Relaxed structures from a DFT study of these cases:
- an O vacancy with added N near the interface of amorphous SiO2 on amorphous InGaZnO4
- an O vacancy near the interface of amorphous SiO2 on amorphous InGaZnO4

They can include metastable forms and reference structures, such as a clean host or a free molecule. Learned potentials proposed many of the starting structures, and made any amorphous part.

A periodic cell (Ga20In20NO149Si35Zn20, net moment 1 μB), relaxed in r2SCAN:
245
Lattice="11 0 0 0 11 0 0 0 26.3236" pbc="T T T"
Si 9.313 10.111 0.089
O 4.748 10.328 0.065
O 7.621 10.005 0.167
O 9.765 0.586 0.395
O 6.719 1.926 0.408
O 1.552 7.518 0.515
Zn 8.839 2.176 0.603
O 4.639 3.793 0.57
Zn 0.467 5.82 0.555
Ga 6.277 0.191 0.731
O 2.165 2.55 0.721
O 2.098 10.47 0.821
In 5.409 5.833 0.933
O 9.566 6.069 0.976
O 6.664 7.493 1.139
O 10.001 9.084 1.169
In 8.653 7.598 1.909
Ga 0.915 8.771 1.898
Zn 3.004 3.921 1.981
O 9.035 3.302 2.142
In 1.914 1.06 2.196
O 1.075 4.789 2.174
O 6.057 10.826 2.494
O 4.298 5.456 2.678
Zn 4.623 9.428 2.7
Ga 10.68 3.679 2.825
O 2.704 8.509 2.827
O 5.977 2.897 3.142
O 10.937 7.545 3.088
O 0.721 10.287 3.163
O 0.434 2.071 3.271
O 3.524 10.976 3.343
O 3.142 2.557 3.429
Zn 7.846 2.59 3.453
Zn 3.664 7.042 3.739
O 8.14 8.582 3.66
Ga 5.557 4.562 3.788
Zn 7.45 10.353 3.826
O 7.01 5.694 3.902
Zn 0.799 5.972 3.87
In 5.05 1.259 4.035
Ga 2.255 9.894 4.145
O 8.546 0.923 4.173
O 5.122 8.281 4.261
O 10.324 4.633 4.429
In 10.631 0.673 4.611
In 9.941 8.257 4.796
O 2.397 6.218 4.93
Zn 6.835 7.467 4.862
Ga 2.542 2.239 5.162
O 6.235 10.943 5.283
O 1.711 0.593 5.414
O 4.768 4.628 5.441
In 8.375 4.987 5.389
O 7.29 3.198 5.529
O 2.606 9.089 5.714
O 10.131 10.014 5.776
O 4.218 1.875 5.943
O 8.604 6.995 5.864
Zn 5.075 9.396 5.953
O 1.803 3.647 6.092
O 0.197 7.149 6.115
O 10.136 1.953 6.23
Zn 10.865 3.755 6.207
In 7.952 1.277 6.308
Ga 3.121 4.994 6.258
Ga 1.931 7.572 6.486
Ga 5.601 3.541 6.756
O 6.227 8.008 6.907
O 9.49 4.817 7.265
In 2.071 10.566 7.289
O 3.119 6.477 7.392
Ga 9.975 6.703 7.474
O 6.173 1.903 7.578
O 4.253 10.172 7.554
Ga 4.591 0.979 7.747
O 6.594 4.92 7.661
Zn 9.935 9.999 7.711
O 3.928 3.995 7.788
O 7.925 10.702 7.825
Ga 7.467 8.852 7.979
Zn 5.417 6.523 8.073
Zn 10.523 1.811 8.234
O 9.211 8.241 8.243
O 1.628 8.682 8.205
O 8.62 2.235 8.345
O 0.348 0.076 8.405
O 2.839 1.318 8.396
Ga 2.555 3.129 8.629
Ga 7.965 3.993 8.595
O 0.712 3.334 8.828
O 0.323 6.249 8.757
Ga 7.118 1.202 9.243
In 2.267 7.028 9.375
O 4.479 7.518 9.461
O 5.213 0.608 9.642
Ga 10.772 4.751 9.628
O 6.877 8.887 9.726
In 4.832 9.523 9.769
O 6.859 3.063 9.914
O 8.921 4.951 9.88
Zn 0.961 9.639 9.953
O 3.381 3.103 10.384
Zn 5.225 3.782 10.592
O 6.113 5.64 10.737
O 2.921 10.072 10.707
O 7.79 0.532 10.847
N 3.104 5.782 10.84
O 10.344 10.269 10.786
In 3.182 1.087 10.891
In 8.43 9.462 10.984
O 1.353 8.065 11.153
Ga 7.901 5.715 11.278
O 9.796 2.467 11.362
O 0.41 4.948 11.351
Ga 4.714 6.669 11.358
Zn 2.251 4.225 11.58
Ga 10.601 0.85 11.73
O 8.867 7.23 11.7
In 7.783 2.455 11.797
O 1.307 1.568 11.856
O 4.788 8.444 12.043
O 5.691 2.533 12.26
In 0.199 6.865 12.387
Zn 10.381 3.85 12.605
O 7.783 4.458 12.642
In 2.708 8.902 12.722
O 7.615 9.412 12.926
O 3.601 1.126 13.001
O 4.604 5.602 13.181
O 9.953 0.036 13.336
O 2.229 6.815 13.41
O 5.931 0.125 13.529
Si 5.106 1.527 13.467
O 2.414 4.114 13.512
Ga 5.777 9.151 13.525
Zn 8.531 7.807 13.617
O 10.232 5.515 13.684
O 10.42 8.377 13.666
O 1.39 10.164 13.75
Zn 7.925 0.138 13.768
In 1.862 1.988 13.925
Si 3.129 5.547 13.938
O 8.203 2.027 14.036
In 6.082 4.197 13.954
O 10.828 2.666 14.093
Si 10.846 9.88 14.1
O 6.619 7.688 14.442
O 4.095 9.201 14.492
O 5.186 2.496 14.728
Si 9.465 2.515 14.966
Si 9.764 5.427 15.223
O 9.081 3.995 15.526
O 3.38 5.629 15.536
O 8.666 6.631 15.459
O 6.399 5.251 15.625
Si 7.007 6.701 15.681
O 10.35 10.02 15.659
O 2.129 1.971 15.905
Si 4.068 9.671 16.061
O 9.748 1.534 16.215
O 0.051 5.636 16.155
O 5.391 10.59 16.23
O 2.749 10.48 16.496
O 7.899 10.763 16.451
Si 9.509 10.991 16.634
Si 3.581 5.095 17.049
Si 2.471 0.979 17.096
O 4.394 3.72 17.062
O 6.668 7.383 17.101
O 4.248 8.445 17.085
Si 6.507 0.174 17.223
O 6.311 1.771 17.394
O 2.092 4.915 17.691
Si 0.58 5.484 17.661
Si 4.955 2.504 17.937
Si 5.258 7.483 17.899
O 3.782 1.391 17.981
O 4.446 6.096 17.995
O 1.256 0.933 18.165
O 9.931 10.735 18.163
O 0.553 6.984 18.282
O 10.575 4.532 18.506
O 6.442 10.507 18.699
Si 10.927 0.696 19.02
O 10.077 2.049 19.283
O 5.334 3.063 19.419
O 5.71 8.069 19.351
O 2.583 8.105 19.598
Si 1.137 7.378 19.721
Si 10.334 3.556 19.771
Si 5.844 9.606 19.895
O 4.317 9.969 20.322
O 0.307 0.024 20.43
O 3.113 4.011 20.437
O 0.147 8.394 20.498
O 1.325 6.025 20.573
O 0.649 3.506 20.699
Si 4.694 3.841 20.666
O 9.098 4.089 20.695
O 5.267 5.35 20.859
Si 3.318 8.822 20.86
Si 1.766 4.574 21.098
O 6.704 9.796 21.243
Si 0.601 9.723 21.323
O 4.043 7.654 21.735
O 2.167 9.564 21.719
O 4.948 3.008 22.028
Si 5.017 6.405 22.06
Si 8.812 3.962 22.282
O 6.481 6.967 22.404
O 7.527 3.032 22.547
O 1.922 4.73 22.693
O 10.806 9.844 22.702
O 8.895 8.047 22.834
Si 6.731 10.371 22.777
O 6.051 0.835 22.888
Si 6.091 2.435 23.007
O 10.152 3.425 23.004
O 8.535 5.415 23.011
O 8.312 10.612 23.095
Si 7.85 6.888 23.214
O 4.38 5.573 23.327
Si 9.42 9.486 23.402
O 6.069 9.362 23.83
Si 2.927 5.08 23.894
O 5.758 2.902 24.525
Si 10.569 3.454 24.575
O 2.372 6.37 24.723
O 0.742 2.372 24.817
O 2.976 3.718 24.785
O 7.574 6.934 24.822
O 9.686 9.43 24.987
O 2.991 0.947 25.13
O 2.83 9.115 25.081
O 10.908 4.95 25.157
O 9.135 3.192 25.327
Si 2.249 2.396 25.429
In 8.705 5.285 25.637
In 6.193 8.474 25.64
Si 2.756 7.602 25.709
Si 3.149 10.502 25.904
Si 5.94 3.242 26.096
O 4.309 7.311 26.192
O 6.875 4.577 26.312

A periodic cell (Ga20In20NO149Si35Zn20, charge +3), relaxed in r2SCAN:
245
Lattice="11 0 0 0 11 0 0 0 26.3236" pbc="T T T"
O 4.747 10.33 0.08
O 7.686 10.163 0.249
Si 9.357 10.207 0.152
O 6.704 1.953 0.486
Zn 0.41 5.864 0.534
O 1.63 7.492 0.521
O 9.932 0.663 0.634
Zn 8.75 2.224 0.654
O 4.604 3.755 0.659
O 1.977 10.378 0.721
Ga 6.232 0.225 0.814
O 2.087 2.462 0.798
In 5.357 5.848 0.905
O 9.478 6.142 0.927
O 10.034 9.125 1.158
O 6.432 7.754 1.268
In 0.88 0.894 1.613
In 8.586 7.694 1.805
Ga 1.068 8.766 1.864
Zn 2.872 3.808 2.087
O 0.98 4.771 2.088
O 9.001 3.312 2.204
Zn 5.203 8.95 2.498
O 6.048 10.744 2.571
O 4.364 5.58 2.695
O 3.057 8.778 2.7
Ga 10.662 3.668 2.861
O 0.092 7.59 3.028
O 0.788 10.278 3.124
O 5.88 2.854 3.249
O 0.433 2.043 3.264
Zn 7.8 2.614 3.512
O 3.309 0.72 3.641
O 8.191 8.555 3.61
Zn 0.783 5.945 3.748
Zn 3.701 7.186 3.678
Ga 5.503 4.576 3.807
O 7.051 5.589 3.921
Zn 7.595 10.322 3.903
O 2.874 3.631 4.042
Ga 2.473 10.096 3.968
O 8.561 0.949 4.177
In 5.261 1.099 4.157
O 5.255 8.223 4.341
O 10.439 4.575 4.482
In 10.643 0.705 4.725
In 10.033 8.256 4.725
O 2.367 6.365 4.765
Zn 6.911 7.382 4.905
Ga 2.647 2.074 4.968
In 8.471 4.952 5.362
O 6.35 10.831 5.399
O 7.36 3.115 5.55
O 1.591 0.723 5.613
O 4.866 4.715 5.562
O 2.634 9.166 5.559
Ga 3.021 4.891 5.677
O 9.976 10.016 5.741
O 8.641 7.006 5.786
O 4.293 1.99 6.01
Zn 5.095 9.299 6.032
O 0.247 7.213 6.098
In 7.978 1.18 6.434
O 10.063 1.908 6.368
Zn 10.882 3.686 6.351
Ga 2.036 7.57 6.396
O 1.9 3.594 6.481
Ga 5.773 3.407 6.579
O 6.138 7.901 7.06
O 9.53 4.843 7.176
O 3.168 6.237 7.218
In 2.046 10.519 7.276
Ga 9.983 6.691 7.408
O 4.218 10.164 7.569
O 6.153 1.856 7.654
Zn 9.879 9.891 7.687
Ga 4.564 0.967 7.801
O 6.38 4.733 7.775
Zn 5.133 6.344 7.935
O 7.89 10.611 7.944
O 1.776 8.584 8.083
Ga 7.408 8.744 8.102
Ga 2.174 3.114 8.266
O 9.167 8.162 8.254
O 2.809 1.369 8.444
Zn 10.335 1.644 8.415
O 0.308 10.934 8.435
O 8.471 2.204 8.499
O 0.268 6.211 8.714
Ga 7.657 3.897 8.849
O 0.437 3.199 8.88
In 2.18 6.901 9.29
Ga 7.014 1.154 9.379
N 3.431 4.079 9.399
Ga 10.642 4.737 9.582
O 4.285 7.305 9.639
O 5.144 0.528 9.68
O 8.811 4.995 9.766
O 6.79 8.818 9.846
In 4.732 9.43 9.79
O 2.492 4.96 10.036
Zn 0.94 9.602 9.969
O 6.666 2.988 10.172
O 3.722 3.201 10.541
In 3.199 1.125 10.735
O 2.839 10.096 10.678
O 6.291 5.738 10.863
O 10.366 10.255 10.89
O 7.706 0.474 10.967
O 1.425 7.962 11.039
In 8.412 9.458 11.071
O 0.19 4.986 11.34
Ga 8.068 5.73 11.334
O 9.772 2.409 11.354
Zn 5.351 4.016 11.384
Ga 4.94 6.821 11.377
Zn 1.788 3.832 11.537
O 8.982 7.292 11.712
Ga 10.639 0.876 11.754
O 1.343 1.767 11.758
In 7.789 2.416 11.887
O 4.783 8.574 12
In 0.199 6.894 12.358
Zn 10.126 3.948 12.646
O 8.167 4.393 12.581
O 4.295 5.571 12.595
In 2.681 8.948 12.707
O 3.61 1.161 12.839
O 5.869 2.655 12.8
O 7.684 9.373 13.081
O 9.93 0.14 13.394
O 2.314 4.108 13.393
O 2.174 6.881 13.387
O 5.97 0.081 13.461
Si 5.044 1.406 13.529
Ga 5.791 9.14 13.525
O 10.513 8.468 13.649
Si 3.065 5.537 13.711
Zn 8.638 7.791 13.652
O 1.387 10.342 13.661
O 10.338 5.608 13.785
Zn 7.947 0.114 13.901
In 1.887 1.995 13.928
O 10.798 2.693 14.059
Si 10.868 9.974 14.104
O 6.406 7.47 14.174
O 8.141 2.046 14.39
O 4.089 9.281 14.459
O 4.864 1.991 15.003
Si 9.581 2.558 15.095
In 6.465 3.24 15.102
Si 9.748 5.514 15.26
O 3.531 5.554 15.279
O 8.538 6.644 15.334
O 6.361 5.135 15.512
Si 6.862 6.628 15.473
O 9.11 4.043 15.604
O 10.411 10.083 15.677
O 2.028 2.093 15.92
Si 4.061 9.75 16.032
O 5.477 10.531 16.244
O 9.901 1.589 16.332
O 10.915 5.818 16.286
O 2.778 10.635 16.4
O 7.968 10.873 16.452
Si 9.594 0.035 16.692
Si 3.606 5.123 16.849
O 6.509 7.415 16.833
O 4.496 3.767 16.974
Si 2.445 1.082 17.081
O 4.112 8.525 17.067
Si 6.549 0.218 17.213
O 6.319 1.865 17.284
O 2.109 4.913 17.45
Si 0.621 5.512 17.686
O 4.404 6.143 17.835
Si 5.189 7.548 17.77
Si 4.941 2.565 17.945
O 3.77 1.476 17.971
O 1.266 0.979 18.181
O 9.968 10.743 18.219
O 0.688 6.969 18.374
O 10.68 4.519 18.558
O 6.47 10.661 18.72
Si 10.957 0.727 19.072
O 5.764 8.145 19.179
O 10.075 2.064 19.346
O 5.366 3.123 19.402
O 2.682 8.058 19.698
Si 10.369 3.569 19.83
Si 1.225 7.364 19.823
Si 5.886 9.639 19.841
O 4.372 9.984 20.311
O 3.13 4.024 20.391
O 0.373 0.052 20.465
O 0.237 8.412 20.557
Si 4.707 3.886 20.665
O 1.353 6.017 20.7
O 0.676 3.474 20.762
O 9.146 4.162 20.757
O 5.26 5.4 20.876
Si 3.396 8.852 20.918
Si 1.802 4.539 21.134
O 6.756 9.779 21.194
Si 0.683 9.755 21.358
O 4.148 7.725 21.826
O 2.249 9.616 21.76
O 4.954 3.058 22.032
Si 5.062 6.427 22.111
Si 8.833 4.028 22.339
O 6.544 6.952 22.455
O 7.512 3.152 22.609
O 2.004 4.6 22.728
O 10.886 9.872 22.738
Si 6.793 10.424 22.699
O 6.103 0.885 22.804
Si 6.094 2.475 23.011
O 8.94 8.109 22.991
O 8.373 10.686 22.997
O 10.15 3.426 23.054
O 8.591 5.466 23.166
Si 7.878 6.955 23.317
O 4.416 5.581 23.375
Si 9.475 9.595 23.412
O 6.149 9.441 23.795
Si 2.96 5.067 23.916
O 5.732 2.854 24.564
Si 10.57 3.438 24.615
O 2.335 6.377 24.668
O 0.748 2.362 24.885
O 2.984 3.756 24.9
O 7.532 7.009 24.926
O 2.884 9.11 25.045
O 9.74 9.724 25
O 3.001 0.964 25.186
O 10.874 4.939 25.192
O 9.135 3.145 25.372
Si 2.264 2.416 25.488
In 8.673 5.259 25.598
Si 2.771 7.589 25.645
In 6.108 8.555 25.583
Si 3.144 10.492 25.895
Si 5.885 3.239 26.128
O 4.334 7.276 26.077
O 6.816 4.601 26.309

A periodic cell (Ga20In20NO149Si35Zn20, charge +3, net moment 2 μB), relaxed in r2SCAN:
245
Lattice="11 0 0 0 11 0 0 0 26.3236" pbc="T T T"
Si 9.326 10.109 0.115
O 4.723 10.263 0.135
O 7.633 9.979 0.221
O 6.73 1.893 0.426
O 9.794 0.559 0.517
Zn 0.476 5.783 0.524
O 1.574 7.467 0.519
Zn 8.841 2.145 0.56
O 4.662 3.748 0.579
Ga 6.271 0.159 0.732
O 2.154 2.511 0.733
O 2.057 10.401 0.836
In 5.415 5.793 0.876
O 9.572 6.011 0.971
O 6.639 7.47 1.14
O 10.03 9.042 1.154
In 8.64 7.575 1.821
Ga 0.917 8.761 1.845
Zn 3.018 3.878 1.941
O 9.056 3.249 2.132
In 1.861 1.025 2.18
O 1.077 4.751 2.179
O 6.018 10.828 2.51
O 4.279 5.441 2.647
Zn 4.579 9.425 2.631
Ga 10.68 3.65 2.822
O 2.697 8.493 2.83
O 10.971 7.54 3.089
O 5.961 2.88 3.161
O 0.696 10.271 3.194
O 3.475 10.97 3.348
O 0.485 2.083 3.374
Zn 7.819 2.525 3.362
O 3.172 2.562 3.453
O 8.139 8.56 3.602
Zn 3.662 7.014 3.678
Ga 5.506 4.545 3.762
Zn 0.799 5.945 3.797
Zn 7.416 10.321 3.793
O 6.98 5.648 3.88
In 5.009 1.242 4.011
Ga 2.24 9.854 4.135
O 8.516 0.89 4.156
O 5.099 8.274 4.253
O 10.293 4.62 4.427
In 10.598 0.64 4.61
Zn 6.825 7.455 4.696
In 9.923 8.24 4.745
O 2.373 6.233 4.942
Ga 2.484 2.228 5.133
In 8.323 4.93 5.346
O 6.197 10.926 5.293
O 1.677 0.591 5.478
O 4.748 4.691 5.452
O 7.221 3.138 5.556
O 2.638 9.107 5.739
O 8.559 6.966 5.832
O 10.039 9.991 5.773
Zn 5.041 9.392 5.945
O 4.188 1.884 5.981
O 1.745 3.628 6.098
Zn 10.797 3.707 6.157
Ga 3.059 4.962 6.234
O 0.162 7.202 6.155
In 7.894 1.208 6.262
O 10.057 1.906 6.258
Ga 1.93 7.553 6.387
Ga 5.556 3.45 6.68
O 6.147 8.019 6.957
O 9.41 4.776 7.255
In 2.042 10.57 7.304
O 3.094 6.493 7.424
Ga 9.844 6.677 7.389
O 6.143 1.845 7.607
O 6.544 4.851 7.595
Zn 5.334 6.366 7.585
Zn 9.903 9.945 7.689
O 4.242 10.13 7.667
Ga 4.553 0.957 7.751
O 3.886 4.011 7.752
O 7.863 10.68 7.867
Ga 7.406 8.829 8.026
Zn 10.466 1.776 8.226
O 1.606 8.707 8.236
O 9.142 8.204 8.268
O 0.302 0.043 8.433
O 8.575 2.237 8.438
O 2.841 1.329 8.513
Ga 2.558 3.163 8.648
Ga 7.881 3.984 8.582
O 0.186 6.148 8.706
O 0.705 3.268 8.877
Ga 7.088 1.172 9.192
In 1.931 6.979 9.303
O 4.672 7.223 9.452
Ga 10.693 4.642 9.608
O 5.181 0.637 9.733
O 6.824 8.877 9.804
O 6.72 3.148 9.934
O 8.882 4.909 9.885
In 4.845 9.553 9.87
Zn 0.951 9.686 9.947
N 3.915 6.511 10.152
O 3.35 3.3 10.45
O 7.768 0.506 10.812
In 3.274 1.142 10.819
O 2.953 10.07 10.771
Zn 5.219 3.989 10.907
O 10.376 10.253 10.896
O 1.389 8.012 11.083
In 8.426 9.487 11.052
O 6.276 5.785 11.154
O 9.844 2.466 11.347
O 0.433 4.967 11.296
Ga 8.088 5.696 11.372
In 7.808 2.451 11.613
Zn 1.866 3.702 11.64
O 9.004 7.265 11.739
Ga 10.643 0.874 11.76
O 1.359 1.668 11.828
O 4.85 8.486 12.052
O 5.839 2.645 12.424
Ga 5.375 6.714 12.432
In 0.261 6.866 12.395
Zn 10.224 3.909 12.656
O 8.123 4.334 12.678
In 2.718 8.915 12.717
O 3.64 1.215 12.941
O 4.379 5.332 12.999
O 7.676 9.39 13.127
O 9.959 0.105 13.384
O 6.009 0.181 13.397
O 2.231 6.815 13.365
Si 5.128 1.551 13.469
O 2.208 4.064 13.51
Ga 5.78 9.32 13.515
Zn 8.733 7.864 13.639
O 10.329 5.577 13.739
O 10.59 8.452 13.679
O 1.439 10.329 13.695
Si 3.002 5.442 13.887
Zn 7.97 0.146 13.999
In 1.877 1.895 14.012
O 6.308 7.367 14.014
O 10.835 2.681 14.088
Si 10.914 9.975 14.123
O 8.216 2.059 14.247
In 6.727 3.638 14.358
O 4.124 9.265 14.464
O 5.218 2.313 14.853
Si 9.573 2.548 15.072
Si 9.738 5.517 15.23
O 8.5 6.656 15.228
Si 6.822 6.637 15.425
O 9.069 4.056 15.521
O 6.317 5.159 15.539
O 3.352 5.586 15.452
O 10.431 10.093 15.68
O 2.07 2.096 15.98
Si 4.071 9.759 16.047
O 5.48 10.561 16.182
O 9.872 1.594 16.317
O 10.895 5.821 16.258
O 2.772 10.636 16.357
O 7.966 10.862 16.375
Si 9.583 0.036 16.689
O 6.449 7.525 16.694
Si 3.54 5.098 16.991
Si 2.464 1.053 17.129
O 4.368 3.731 17.064
O 4.105 8.555 17.099
Si 6.553 0.213 17.203
O 6.319 1.807 17.357
O 2.043 4.966 17.612
Si 0.538 5.547 17.718
Si 5.19 7.555 17.761
Si 4.963 2.533 17.95
O 4.438 6.144 17.855
O 3.803 1.404 17.988
O 1.267 0.897 18.192
O 9.94 10.729 18.21
O 0.546 7.02 18.371
O 10.567 4.529 18.512
O 6.528 10.539 18.662
Si 10.944 0.694 19.082
O 5.824 8.08 19.156
O 10.083 2.046 19.291
O 5.379 3.091 19.409
O 2.628 8.068 19.642
Si 10.344 3.554 19.79
Si 1.173 7.376 19.806
Si 5.92 9.58 19.828
O 4.388 9.926 20.23
O 3.139 4.004 20.39
O 0.33 0.033 20.485
O 1.342 5.998 20.615
O 0.213 8.405 20.591
O 0.678 3.48 20.682
Si 4.717 3.852 20.665
O 9.117 4.099 20.712
O 5.275 5.364 20.858
Si 3.385 8.829 20.865
Si 1.8 4.537 21.098
O 6.752 9.721 21.196
Si 0.677 9.746 21.387
O 4.135 7.685 21.749
O 2.262 9.618 21.718
O 4.96 3.011 22.02
Si 5.061 6.401 22.082
Si 8.836 3.956 22.3
O 6.537 6.934 22.427
O 7.534 3.052 22.563
O 1.976 4.645 22.692
Si 6.786 10.35 22.719
O 6.095 0.813 22.776
O 10.896 9.851 22.775
O 8.959 8.042 22.857
Si 6.108 2.405 22.978
O 10.18 3.388 22.993
O 8.368 10.605 23.015
O 8.595 5.403 23.066
Si 7.909 6.887 23.234
O 4.406 5.565 23.34
Si 9.47 9.497 23.4
O 6.131 9.383 23.822
Si 2.958 5.035 23.896
O 5.753 2.799 24.519
Si 10.594 3.404 24.561
O 2.371 6.321 24.714
O 0.762 2.318 24.815
O 3 3.683 24.812
O 7.621 6.942 24.845
O 9.677 9.482 24.995
O 2.824 9.075 25.083
O 3.003 0.901 25.174
O 10.93 4.894 25.158
O 9.151 3.143 25.301
Si 2.263 2.357 25.432
In 8.727 5.24 25.6
In 6.21 8.45 25.61
Si 2.763 7.554 25.691
Si 3.133 10.448 25.922
Si 5.949 3.192 26.071
O 4.323 7.276 26.16
O 6.879 4.538 26.255

A periodic cell (Ga20In20NO149Si35Zn20, charge +1), relaxed in r2SCAN:
245
Lattice="11 0 0 0 11 0 0 0 26.3236" pbc="T T T"
Si 9.325 10.085 0.117
O 4.744 10.272 0.095
O 7.632 9.971 0.195
O 6.735 1.885 0.41
O 9.783 0.549 0.477
O 1.555 7.463 0.514
Zn 8.841 2.142 0.601
O 4.66 3.738 0.58
Zn 0.459 5.77 0.571
Ga 6.281 0.153 0.732
O 2.169 2.496 0.737
O 2.082 10.412 0.811
In 5.418 5.79 0.906
O 9.552 6.003 0.987
O 6.657 7.46 1.15
O 10.012 9.032 1.175
In 8.649 7.559 1.888
Ga 0.914 8.725 1.88
Zn 3.007 3.871 1.968
In 1.874 0.996 2.188
O 9.049 3.204 2.197
O 1.059 4.717 2.192
O 6.042 10.799 2.497
O 4.296 5.407 2.654
Zn 4.592 9.392 2.652
O 2.683 8.462 2.826
Ga 10.688 3.601 2.865
O 10.944 7.475 3.071
O 0.717 10.251 3.149
O 6 2.84 3.158
O 3.487 10.936 3.321
O 0.48 2.028 3.379
O 3.159 2.545 3.457
Zn 7.849 2.454 3.466
Zn 3.656 6.992 3.701
O 8.165 8.544 3.668
Ga 5.539 4.508 3.758
O 6.997 5.63 3.9
Zn 0.787 5.905 3.864
Zn 7.386 10.281 3.853
In 5.011 1.216 3.999
Ga 2.236 9.838 4.148
O 8.55 0.805 4.241
O 5.116 8.232 4.204
O 10.34 4.529 4.494
In 10.635 0.591 4.66
Zn 6.832 7.427 4.799
In 9.967 8.171 4.78
O 2.399 6.14 4.901
Ga 2.526 2.199 5.161
In 8.367 4.912 5.347
O 6.14 10.899 5.272
O 1.746 0.548 5.434
O 4.75 4.577 5.424
O 7.26 3.119 5.575
O 2.675 9.025 5.708
O 8.61 6.928 5.843
O 10.559 9.828 5.778
Zn 5.003 9.354 5.917
O 4.224 1.867 5.953
O 0.213 7.009 6.108
Ga 3.111 4.948 6.222
O 10.098 1.838 6.318
O 1.821 3.551 6.252
Zn 10.83 3.639 6.289
In 7.913 1.208 6.355
Ga 1.931 7.519 6.478
Ga 5.583 3.436 6.693
O 6.213 7.984 6.817
O 9.397 4.741 7.271
In 2.01 10.478 7.277
O 3.152 6.414 7.359
Ga 9.944 6.604 7.44
O 8.128 10.479 7.504
O 6.12 1.79 7.607
O 6.503 4.883 7.627
Zn 10.002 9.811 7.64
O 4.239 10.085 7.628
Ga 4.508 0.911 7.707
Zn 5.305 6.501 7.739
O 3.971 3.917 7.85
Ga 7.479 8.781 7.905
O 1.616 8.575 8.182
Zn 10.361 1.649 8.331
O 9.19 8.094 8.276
O 2.776 1.264 8.353
O 8.482 2.232 8.447
Ga 2.426 3.067 8.493
O 0.322 10.962 8.451
Ga 7.918 4.05 8.583
O 0.309 6.077 8.706
O 0.583 3.206 8.804
O 4.55 7.366 9.33
Ga 6.836 1.464 9.369
In 2.068 6.926 9.418
O 6.844 9.06 9.629
O 5.079 0.645 9.706
Ga 10.73 4.623 9.657
Zn 4.916 4.395 9.789
In 4.777 9.478 9.811
O 6.601 3.307 9.901
O 8.921 4.913 9.907
Zn 0.947 9.721 10.008
N 3.901 6.234 10.165
O 3.2 3.244 10.29
O 2.904 10.133 10.746
O 7.679 0.692 10.82
O 6.395 6.038 10.835
In 3.292 1.184 10.868
In 8.384 9.654 10.913
O 10.328 10.406 10.851
O 1.361 8.088 11.112
O 0.48 4.99 11.32
Ga 8.085 5.828 11.34
O 9.787 2.564 11.371
Zn 1.943 3.767 11.638
In 7.737 2.63 11.729
Ga 4.955 6.649 11.717
O 9.096 7.31 11.726
Ga 10.613 0.977 11.804
O 1.342 1.732 11.863
O 4.815 8.514 12.033
O 5.767 2.543 12.401
In 0.22 6.931 12.402
Zn 10.259 3.958 12.668
O 7.942 4.523 12.683
In 2.725 8.976 12.726
O 7.655 9.502 12.871
O 3.622 1.14 12.992
O 4.595 5.529 13.169
O 2.289 6.826 13.323
O 9.966 0.132 13.387
Si 5.113 1.531 13.534
O 2.393 4.101 13.485
Ga 5.805 9.228 13.531
O 5.948 0.134 13.611
Zn 8.609 7.938 13.59
O 10.34 5.581 13.732
O 10.515 8.468 13.718
O 1.416 10.318 13.722
Zn 7.939 0.238 13.777
Si 3.097 5.52 13.912
In 1.876 1.933 14.01
In 6.163 4.085 13.994
O 8.192 2.126 14.078
O 10.829 2.695 14.086
Si 10.885 9.983 14.135
O 6.633 7.707 14.318
O 4.097 9.225 14.486
O 5.11 2.472 14.818
Si 9.48 2.577 14.996
Si 9.794 5.51 15.249
O 8.665 6.703 15.401
O 9.121 4.072 15.54
O 3.361 5.609 15.503
O 6.404 5.295 15.552
Si 7.003 6.751 15.595
O 10.421 10.119 15.695
O 2.079 2.03 15.983
Si 4.066 9.699 16.064
O 0.045 5.744 16.21
O 9.752 1.604 16.252
O 5.419 10.566 16.251
O 7.927 10.797 16.439
O 2.759 10.545 16.456
Si 9.53 0.055 16.664
Si 3.579 5.103 17.032
O 6.622 7.459 16.987
Si 2.472 1.007 17.142
O 4.403 3.735 17.069
O 4.186 8.467 17.087
Si 6.532 0.183 17.231
O 6.322 1.779 17.386
O 2.097 4.939 17.685
Si 0.591 5.525 17.702
Si 4.974 2.521 17.941
O 4.463 6.115 17.945
Si 5.245 7.516 17.855
O 3.799 1.408 17.998
O 1.28 0.91 18.226
O 9.928 10.769 18.191
O 0.582 7.01 18.347
O 10.587 4.554 18.524
O 6.489 10.524 18.71
Si 10.933 0.705 19.067
O 10.089 2.066 19.301
O 5.739 8.079 19.299
O 5.374 3.083 19.414
O 2.626 8.11 19.644
Si 10.346 3.574 19.787
Si 1.183 7.384 19.783
Si 5.888 9.599 19.889
O 4.369 9.972 20.333
O 3.131 3.98 20.418
O 0.291 0.029 20.478
O 1.379 6.022 20.616
O 0.197 8.395 20.566
O 0.663 3.509 20.706
Si 4.713 3.842 20.663
O 9.115 4.109 20.718
O 5.254 5.362 20.864
Si 3.363 8.842 20.896
Si 1.801 4.552 21.106
O 6.752 9.748 21.241
Si 0.64 9.738 21.37
O 2.216 9.61 21.74
O 4.088 7.677 21.778
O 4.971 3.007 22.023
Si 5.037 6.402 22.083
Si 8.834 3.953 22.303
O 6.515 6.937 22.417
O 7.545 3.03 22.561
O 1.967 4.665 22.702
O 6.08 0.814 22.84
O 10.854 9.84 22.757
Si 6.766 10.349 22.766
O 8.931 8.034 22.86
Si 6.11 2.411 22.993
O 10.171 3.396 23.016
O 8.569 5.397 23.064
O 8.343 10.599 23.093
Si 7.88 6.879 23.234
O 4.406 5.557 23.348
Si 9.451 9.479 23.421
O 6.098 9.36 23.838
Si 2.956 5.037 23.905
O 5.763 2.841 24.522
Si 10.59 3.413 24.584
O 2.378 6.323 24.723
O 0.761 2.328 24.828
O 2.998 3.682 24.812
O 7.592 6.928 24.842
O 9.698 9.432 25.009
O 3.009 0.905 25.146
O 2.836 9.068 25.078
O 10.925 4.907 25.171
O 9.155 3.147 25.337
Si 2.267 2.354 25.438
In 8.718 5.249 25.613
In 6.199 8.447 25.637
Si 2.759 7.555 25.706
Si 3.148 10.452 25.905
Si 5.953 3.195 26.085
O 4.314 7.273 26.192
O 6.884 4.537 26.287
